Relaxed point defects in OsSSe (Pmn21)

Each is one defect in a periodic cell, named by the atoms that it adds and removes. Nearby atoms may have rearranged, and its site needn't be the most stable one. Unless it was free, the lattice is the bulk crystal's, which may come from another functional.

One Os vacancy (Os31S32Se32, charge -2), relaxed in r2SCAN:
95
Lattice="7.4156 9.4737 0 7.4156 -9.4737 0 7.4156 0 -11.6373" pbc="T T T"
Os 11.129 -3.483 -11.636
Os 18.535 -3.483 -11.636
Os 11.099 1.255 -11.633
Os 14.832 1.255 -11.633
Os 18.566 1.259 -11.635
Os 14.833 5.996 -11.622
Se 9.192 -0.194 -10.957
Se 20.47 -0.193 -10.958
Se 12.978 -4.958 -10.948
Se 16.686 -4.958 -10.949
Se 12.964 -0.182 -10.922
Se 16.702 -0.18 -10.922
Se 12.981 4.56 -10.923
Se 16.685 4.56 -10.922
S 14.831 -2.551 -9.487
S 11.124 -2.545 -9.481
S 18.543 -2.545 -9.481
S 11.112 2.183 -9.476
S 14.831 2.189 -9.482
S 18.553 2.182 -9.476
S 14.832 6.935 -9.479
S 14.831 -7.312 -9.414
Os 12.984 -5.992 -8.7
Os 9.283 -1.253 -8.738
Os 12.979 -1.251 -8.727
Os 16.686 -1.254 -8.728
Os 9.264 3.48 -8.701
Os 12.98 3.484 -8.731
Os 16.685 3.481 -8.731
Os 12.966 8.224 -8.738
Se 11.123 -4.548 -8.016
Se 14.832 -4.549 -8.005
Se 7.418 0.225 -8.032
Se 11.123 0.185 -8.014
Se 14.834 0.184 -8.007
Se 18.54 0.185 -8.014
Se 11.124 4.926 -8.016
Se 14.833 4.925 -8.012
S 12.978 -6.913 -6.556
S 9.267 -2.178 -6.57
S 12.974 -2.181 -6.565
S 16.69 -2.181 -6.565
S 9.271 2.56 -6.556
S 12.978 2.554 -6.569
S 16.686 2.555 -6.568
S 12.981 7.295 -6.571
Os 11.125 -8.213 -5.815
Os 7.417 -3.473 -5.819
Os 11.118 -3.478 -5.819
Os 14.832 -3.473 -5.816
Os 7.417 1.264 -5.805
Os 11.124 1.26 -5.815
Os 14.832 1.255 -5.82
Os 11.131 5.996 -5.819
Se 9.265 -4.914 -5.105
Se 12.977 -4.91 -5.097
Se 5.561 -0.178 -5.1
Se 9.272 -0.178 -5.099
Se 12.983 -0.178 -5.1
Se 16.682 -0.178 -5.101
Se 9.271 4.564 -5.098
Se 12.985 4.559 -5.106
S 11.129 -7.274 -3.658
S 7.417 -2.542 -3.657
S 11.13 -2.54 -3.656
S 14.833 -2.533 -3.655
S 7.417 2.198 -3.656
S 11.12 2.199 -3.658
S 11.118 6.933 -3.656
S 14.832 2.148 -3.619
Os 9.293 -5.968 -2.912
Os 5.56 -1.246 -2.902
Os 9.273 -1.246 -2.901
Os 12.994 -1.243 -2.923
Os 5.567 3.49 -2.905
Os 9.267 3.49 -2.905
Os 12.956 3.506 -2.913
Os 9.255 8.232 -2.923
Se 7.417 -4.554 -2.198
Se 11.131 -4.536 -2.197
Se 3.693 0.193 -2.188
Se 7.417 0.187 -2.185
Se 11.141 0.193 -2.187
Se 7.417 4.935 -2.181
Se 11.118 4.938 -2.197
Se 14.832 0.216 -2.145
S 9.287 -6.87 -0.74
S 5.563 -2.187 -0.744
S 9.27 -2.187 -0.743
S 12.964 -2.15 -0.712
S 5.551 2.55 -0.743
S 9.281 2.551 -0.744
S 12.963 2.605 -0.741
S 9.285 7.325 -0.712
Os 7.416 -3.484 -0.014

One Os vacancy (Os31S32Se32, charge -4), relaxed in r2SCAN:
95
Lattice="7.4156 9.4737 0 7.4156 -9.4737 0 7.4156 0 -11.6373" pbc="T T T"
Os 11.127 -3.482 -11.635
Os 18.535 -3.482 -11.635
Os 11.096 1.257 -11.634
Os 14.831 1.257 -11.633
Os 18.567 1.259 -11.635
Os 14.832 5.998 -11.622
Se 9.182 -0.181 -10.953
Se 20.476 -0.182 -10.954
Se 12.978 -4.954 -10.95
Se 16.683 -4.952 -10.947
Se 12.963 -0.171 -10.918
Se 16.701 -0.171 -10.918
Se 12.98 4.569 -10.918
Se 16.683 4.569 -10.918
S 11.123 -2.536 -9.487
S 14.83 -2.537 -9.496
S 18.54 -2.535 -9.487
S 11.11 2.197 -9.485
S 14.83 2.202 -9.492
S 18.553 2.195 -9.485
S 14.831 6.947 -9.483
S 14.83 -7.31 -9.423
Os 12.983 -5.992 -8.71
Os 9.28 -1.252 -8.746
Os 16.686 -1.251 -8.734
Os 12.975 -1.249 -8.733
Os 9.261 3.481 -8.71
Os 12.978 3.486 -8.738
Os 16.686 3.482 -8.739
Os 12.968 8.223 -8.747
Se 11.12 -4.556 -8.015
Se 14.83 -4.56 -8.002
Se 7.416 0.222 -8.028
Se 11.119 0.176 -8.011
Se 14.831 0.172 -8.004
Se 18.542 0.175 -8.009
Se 11.125 4.918 -8.014
Se 14.834 4.914 -8.006
S 12.977 -6.922 -6.563
S 9.264 -2.187 -6.577
S 12.972 -2.191 -6.57
S 16.689 -2.19 -6.569
S 12.977 2.544 -6.577
S 16.685 2.544 -6.577
S 9.269 2.552 -6.563
S 12.983 7.287 -6.578
Os 11.124 -8.209 -5.818
Os 7.415 -3.471 -5.821
Os 11.117 -3.475 -5.822
Os 14.831 -3.47 -5.819
Os 7.415 1.268 -5.804
Os 11.122 1.265 -5.819
Os 14.831 1.26 -5.826
Os 11.129 6.001 -5.822
Se 9.262 -4.901 -5.1
Se 12.976 -4.894 -5.094
Se 5.56 -0.161 -5.094
Se 9.271 -0.162 -5.093
Se 12.982 -0.165 -5.097
Se 16.681 -0.164 -5.096
Se 9.271 4.58 -5.094
Se 12.984 4.572 -5.102
S 11.127 -7.253 -3.668
S 7.414 -2.522 -3.667
S 11.126 -2.524 -3.662
S 14.832 -2.515 -3.662
S 7.415 2.219 -3.664
S 11.12 2.218 -3.667
S 11.122 6.948 -3.661
S 14.832 2.157 -3.629
Os 9.292 -5.962 -2.909
Os 5.558 -1.241 -2.901
Os 9.272 -1.244 -2.902
Os 12.994 -1.237 -2.918
Os 5.565 3.494 -2.904
Os 9.266 3.493 -2.905
Os 12.955 3.511 -2.911
Os 9.255 8.237 -2.918
Se 7.415 -4.561 -2.196
Se 11.132 -4.538 -2.194
Se 3.692 0.188 -2.185
Se 7.416 0.182 -2.181
Se 11.138 0.185 -2.184
Se 7.416 4.931 -2.176
Se 11.116 4.934 -2.193
Se 14.832 0.217 -2.135
S 5.56 -2.194 -0.753
S 9.27 -2.194 -0.752
S 5.549 2.543 -0.752
S 9.281 2.543 -0.752
S 9.279 -6.877 -0.745
S 12.963 -2.148 -0.713
S 12.972 2.593 -0.747
S 9.284 7.327 -0.711
Os 7.414 -3.477 -0.012
